Relaxed point defects in HfPb2Sc4O12 (P-1)

Each is one defect in a periodic cell, named by the atoms that it adds and removes. Nearby atoms may have rearranged, and its site needn't be the most stable one. Unless it was free, the lattice is the bulk crystal's, which may come from another functional.

One O vacancy (Hf6O71Pb12Sc24), relaxed in r2SCAN:
113
Lattice="-6.1552 -7.4368 6.001 -6.0371 -22.3192 17.9946 -2.8406 -3.6961 17.9769" pbc="T T T"
Pb -0.938 -2.521 2.364
Sc -2.283 -4.819 5.247
Hf -0.975 -1.268 5.955
O -1.37 -3.239 6.186
O -4.208 -7.981 6.485
O -3.455 -5.147 6.983
Sc -2.861 -6.946 7.769
Pb -2.137 -3.536 8.435
O -2.8 -9.038 8.496
O -7.266 -11.817 9.536
O -4.236 -7.084 9.491
O -6.327 -8.859 10.045
Sc -4.184 -9.132 10.185
O -3.821 -11.036 10.9
Sc -3.086 -6.125 11.154
O -5.701 -12.844 11.723
Hf -6.099 -14.868 12.004
O -5.17 -9.153 12.484
Sc -4.86 -11.235 12.8
O -4.094 -6.313 13.053
Sc -3.771 -8.219 13.745
O -6.852 -14.711 13.915
Pb -7.031 -17.286 14.35
Pb -2.802 -4.953 14.326
O -6.037 -11.655 14.449
O -3.717 -10.262 14.426
O -5.151 -8.242 15.377
O -8.202 -13.103 15.463
Pb -6.106 -13.543 15.57
Sc -5.111 -10.32 16.032
O -6.193 -16.392 16.137
O -7.116 -9.883 16.179
O -4.824 -12.202 16.881
Sc -4.091 -7.338 17.137
Sc -8.244 -19.78 17.172
O -3.817 -9.412 17.402
O -8.95 -15.661 17.477
O -5.871 -20.308 17.556
O -6.663 -14.079 17.657
Hf -2.848 -3.752 17.949
Hf -6.976 -16.082 17.994
Hf -8.004 -9.883 18.005
O -7.279 -18.181 18.295
O -8.321 -11.939 18.252
O -3.252 -5.739 18.28
O -10.313 -22.823 18.542
O -6.149 -10.369 18.708
Sc -5.835 -12.425 18.781
O -9.248 -19.932 19.058
O -5.102 -7.559 19.067
Sc -8.925 -21.842 19.743
O -6.778 -21.981 19.844
O -7.787 -15.923 19.892
Sc -4.779 -9.446 19.901
Pb -7.937 -18.544 20.332
O -8.853 -23.884 20.484
O -6.872 -13.027 20.451
O -4.675 -11.505 20.551
O -10.348 -21.888 21.429
O -8.099 -20.401 21.495
O -9.096 -14.266 21.496
O -6.171 -9.536 21.526
Pb -6.994 -14.914 21.619
Sc -10.244 -23.959 22.092
O -7.301 -17.538 22.109
O -8.204 -11.385 22.062
Sc -6.081 -11.602 22.224
O -10.031 -25.879 22.86
O -5.717 -13.55 22.856
Sc -9.265 -20.923 23.132
O -8.976 -23.002 23.432
O -4.74 -10.617 23.492
O -6.613 -21.509 23.659
O -7.647 -15.31 23.687
Hf -8.08 -17.325 23.999
O -8.385 -19.366 24.288
Sc -11.166 -26.224 24.632
O -11.218 -24.102 24.693
Sc -6.696 -13.748 24.777
O -10.281 -21.134 25.03
Sc -9.913 -22.926 25.723
O -7.824 -23.263 25.835
O -8.783 -17.118 25.906
Pb -8.917 -19.772 26.353
O -7.835 -14.248 26.45
O -6.833 -20.436 26.457
O -11.904 -26.5 26.559
O -11.213 -23.311 27.465
O -9.104 -21.662 27.459
Pb -12.162 -28.499 27.621
Pb -7.986 -16.11 27.645
O -8.134 -18.778 28.084
Sc -11.395 -25.248 28.448
O -10.838 -27.147 28.927
Sc -10.104 -22.239 29.181
O -9.849 -24.346 29.438
O -7.715 -22.664 29.685
O -9.366 -20.574 30.255
O -12.202 -25.289 30.447
Sc -11.853 -27.416 30.798
O -11.176 -22.448 31.025
Sc -10.852 -24.321 31.791
O -8.742 -24.554 31.875
O -7.781 -21.631 32.398
O -10.763 -26.396 32.465
O -12.227 -24.434 33.443
O -10.056 -22.877 33.441
Pb -13.152 -29.803 33.62
Sc -12.176 -26.492 34.135
O -11.846 -28.408 34.869
O -10.865 -25.582 35.449
Sc -12.813 -28.578 36.754
Pb -14.107 -30.952 39.541
